Relaxed structures: In0.1875Al0.0625Ga0.75N/In0.0625Ga0.9375N on GaN(10−10)

Each layer is strained to the substrate's lattice, and an alloy is one quasirandom cell.

A superlattice of the two layers (Al2Ga54In8N64), relaxed in r2SCAN:
128
Lattice="10.362 0 0 0 6.364 0 0 0 22.5465" pbc="T T T"
N 5.849 1.6 0.941
N 0.583 1.693 0.931
N 0.748 4.688 0.901
Ga 3.916 4.758 0.947
N 5.874 4.769 0.896
In 9.011 4.763 0.906
Ga 3.913 1.601 0.96
Ga 9.008 1.608 0.984
Ga 1.311 3.183 1.921
N 3.259 3.176 1.914
Ga 6.433 3.193 1.899
N 3.42 6.361 1.919
Ga 6.431 6.358 1.893
In 1.316 0.021 1.952
N 8.381 0.085 1.996
N 8.359 3.104 2.008
N 5.745 3.311 3.7
N 5.794 6.249 3.716
N 0.714 3.232 3.813
Ga 3.824 3.217 3.792
Ga 9.108 3.2 3.791
Ga 3.879 6.327 3.809
Ga 9.066 6.355 3.814
N 0.644 6.328 3.937
Ga 1.323 1.588 4.749
In 6.427 1.61 4.712
N 8.526 1.609 4.658
Ga 6.472 4.769 4.729
N 3.294 1.587 4.754
Al 1.267 4.787 4.778
N 3.164 4.777 4.783
N 8.42 4.765 4.773
N 0.595 4.874 6.533
N 0.784 1.507 6.578
Ga 3.913 4.781 6.613
N 5.854 4.779 6.599
Ga 3.889 1.574 6.652
N 5.834 1.582 6.734
In 9.048 1.578 6.677
Ga 9.015 4.787 6.654
In 1.318 3.227 7.612
N 3.419 3.194 7.601
Ga 6.429 3.197 7.62
Ga 1.317 6.346 7.58
N 3.259 6.339 7.596
Ga 6.432 6.346 7.626
N 8.384 3.291 7.712
N 8.363 6.254 7.722
N 5.748 0.09 9.426
N 5.795 3.095 9.44
N 0.711 0.037 9.471
Ga 3.824 0.014 9.474
Ga 3.876 3.159 9.491
Ga 9.069 3.19 9.533
Ga 9.109 6.356 9.508
N 0.644 3.144 9.592
Al 1.277 1.598 10.419
N 3.172 1.591 10.439
Ga 6.467 1.583 10.407
N 8.413 1.578 10.423
Ga 1.284 4.764 10.435
N 3.257 4.766 10.444
In 6.47 4.786 10.467
N 8.574 4.786 10.484
N 0.606 1.682 12.162
N 0.634 4.678 12.246
Ga 3.912 1.6 12.27
N 5.864 1.592 12.279
Ga 9.032 1.602 12.277
Ga 3.885 4.755 12.322
Ga 9.072 4.756 12.336
N 5.81 4.759 12.465
In 1.296 0.023 13.237
N 8.438 0.004 13.248
Ga 1.285 3.161 13.212
N 3.239 3.161 13.244
N 3.402 0.013 13.252
Ga 6.468 0.013 13.283
Ga 6.471 3.156 13.29
N 8.417 3.171 13.255
Ga 3.917 0.001 15.122
N 5.859 0.008 15.135
Ga 9.026 -0.001 15.12
N 0.663 3.174 15.08
Ga 3.869 3.174 15.102
N 5.819 3.166 15.125
Ga 9.065 3.176 15.096
N 0.595 0 15.202
Ga 1.283 1.582 16.041
N 3.242 1.585 16.049
N 8.408 1.6 16.023
Ga 1.281 4.775 16.035
N 3.245 4.772 16.044
Ga 6.468 4.762 16.04
N 8.409 4.758 16.028
Ga 6.47 1.595 16.057
N 0.596 1.498 17.832
N 0.593 4.864 17.831
Ga 3.91 1.576 17.892
N 5.851 1.582 17.896
Ga 9.029 1.576 17.86
Ga 3.914 4.784 17.893
N 5.858 4.779 17.894
Ga 9.022 4.786 17.879
Ga 1.277 0 18.82
Ga 6.468 0.004 18.84
N 8.408 0.013 18.818
In 1.29 3.18 18.849
N 3.401 3.179 18.845
Ga 6.465 3.176 18.831
N 8.43 3.167 18.808
N 3.237 6.363 18.836
N 0.661 0.004 20.693
Ga 3.861 0.01 20.695
N 5.806 0.019 20.676
Ga 9.06 0.02 20.651
Ga 3.911 3.17 20.715
N 5.848 3.163 20.687
Ga 9.018 3.163 20.671
N 0.588 3.183 20.819
N 8.353 4.786 21.455
Ga 6.467 1.583 21.636
Ga 1.316 4.769 21.631
N 3.27 4.769 21.635
Ga 6.431 4.781 21.575
Ga 1.265 1.6 21.67
N 3.229 1.593 21.66
N 8.414 1.579 21.65
